Relaxed crystal structures

Sc2Te5O13 (P-1), relaxed in r2SCAN+D4:
{"group": "P-1", "cell": {"a": 6.606, "b": 8.554, "c": 10.411, "alpha": 86.37, "beta": 86.29, "gamma": 73.99}, "sites": [["Sc", "2i", 0.0106, 0.2559, 0.2468], ["Sc", "2i", 0.4476, 0.956, 0.809], ["Te", "2i", 0.1428, 0.8613, 0.0999], ["Te", "2i", 0.1649, 0.298, 0.639], ["Te", "2i", 0.2657, 0.898, 0.4796], ["Te", "2i", 0.2889, 0.3806, 0.976], ["Te", "2i", 0.4552, 0.4107, 0.2986], ["O", "2i", 0.0256, 0.8539, 0.5669], ["O", "2i", 0.0474, 0.3291, 0.0523], ["O", "2i", 0.067, 0.7718, 0.2816], ["O", "2i", 0.0793, 0.512, 0.6966], ["O", "2i", 0.1423, 0.0025, 0.9114], ["O", "2i", 0.2297, 0.0174, 0.1848], ["O", "2i", 0.3043, 0.7309, 0.778], ["O", "2i", 0.3195, 0.2448, 0.2907], ["O", "2i", 0.3365, 0.0067, 0.6153], ["O", "2i", 0.3545, 0.2168, 0.7709], ["O", "2i", 0.3513, 0.4928, 0.117], ["O", "2i", 0.4495, 0.6858, 0.5205], ["O", "2i", 0.4794, 0.1764, 0.0167]]}

Lu2Te5O13 (P-1), relaxed in r2SCAN+D4:
{"group": "P-1", "cell": {"a": 6.841, "b": 8.595, "c": 10.464, "alpha": 88.32, "beta": 86.55, "gamma": 74.63}, "sites": [["Lu", "2i", -0.0007, 0.2586, 0.2604], ["Lu", "2i", 0.4493, 0.4704, 0.3194], ["Te", "2i", 0.127, 0.3508, 0.6041], ["Te", "2i", 0.1577, 0.8035, 0.1371], ["Te", "2i", 0.2719, 0.3958, 0.9828], ["Te", "2i", 0.2912, 0.8789, 0.4721], ["Te", "2i", 0.4389, 0.9042, 0.8014], ["O", "2i", 0.0407, 0.3514, 0.0653], ["O", "2i", 0.0571, 0.8215, 0.5382], ["O", "2i", 0.0629, 0.269, 0.7786], ["O", "2i", 0.0646, 0.0159, 0.1928], ["O", "2i", 0.1299, 0.4946, 0.4001], ["O", "2i", 0.231, 0.5017, 0.684], ["O", "2i", 0.3146, 0.7358, 0.7893], ["O", "2i", 0.3249, 0.2262, 0.2788], ["O", "2i", 0.3378, 0.7367, 0.2689], ["O", "2i", 0.3361, 0.512, 0.1165], ["O", "2i", 0.3463, 0.9835, 0.6223], ["O", "2i", 0.458, 0.1922, 0.0191], ["O", "2i", 0.4682, 0.671, 0.4993]]}

Yb2Te5O13 (P-1), relaxed in r2SCAN+D4:
{"group": "P-1", "cell": {"a": 6.867, "b": 8.619, "c": 10.464, "alpha": 88.44, "beta": 86.65, "gamma": 74.63}, "sites": [["Yb", "2i", -0.0001, 0.2588, 0.2605], ["Yb", "2i", 0.4489, 0.4715, 0.3197], ["Te", "2i", 0.1263, 0.3508, 0.6051], ["Te", "2i", 0.157, 0.8035, 0.1365], ["Te", "2i", 0.2731, 0.3953, 0.983], ["Te", "2i", 0.2912, 0.8791, 0.4722], ["Te", "2i", 0.4376, 0.9039, 0.8018], ["O", "2i", 0.0431, 0.3511, 0.0653], ["O", "2i", 0.0581, 0.822, 0.538], ["O", "2i", 0.0625, 0.2691, 0.7788], ["O", "2i", 0.0631, 0.0154, 0.1913], ["O", "2i", 0.1283, 0.4937, 0.3989], ["O", "2i", 0.2324, 0.4999, 0.6849], ["O", "2i", 0.3147, 0.7355, 0.7892], ["O", "2i", 0.3259, 0.2245, 0.278], ["O", "2i", 0.3368, 0.7385, 0.2682], ["O", "2i", 0.3369, 0.5123, 0.1163], ["O", "2i", 0.3465, 0.9833, 0.6226], ["O", "2i", 0.4593, 0.1927, 0.0184], ["O", "2i", 0.4675, 0.6719, 0.4988]]}

Li2Te2O5 (P21/c), relaxed in r2SCAN+D4:
{"group": "P2_1/c", "cell": {"a": 10.307, "b": 4.704, "c": 12.107, "beta": 122.86}, "sites": [["Li", "4e", 0.0749, 0.2097, 0.4886], ["Li", "4e", 0.0764, 0.6904, 0.8258], ["Te", "4e", 0.3041, 0.1833, 0.876], ["Te", "4e", 0.304, 0.6871, 0.6513], ["O", "4e", 0.1101, 0.2257, 0.3425], ["O", "4e", 0.1122, 0.7135, 0.0064], ["O", "4e", 0.2372, 0.6738, 0.2899], ["O", "4e", 0.2405, 0.1749, 0.171], ["O", "4e", 0.3805, 0.5084, 0.5462]]}

Li2TeO3 (C2/c), relaxed in r2SCAN+D4:
{"group": "C2/c", "cell": {"a": 5.028, "b": 9.483, "c": 13.478, "beta": 95.77}, "sites": [["Li", "8f", 0.2072, 0.2531, 0.3187], ["Li", "8f", 0.2077, 0.062, 0.8163], ["Te", "8f", 0.242, 0.4037, 0.9119], ["O", "8f", 0.1296, 0.4057, 0.6105], ["O", "8f", 0.1767, 0.0538, 0.6691], ["O", "8f", 0.1798, 0.2447, 0.1714]]}

ZrOTe (P4/nmm), relaxed in r2SCAN+D4:
{"group": "P4/nmm", "origin": 2, "cell": {"a": 3.648, "c": 9.096}, "sites": [["Zr", "2c", 0.25, 0.25, 0.1317], ["O", "2a", 0.75, 0.25, 0], ["Te", "2c", 0.25, 0.25, 0.6855]]}
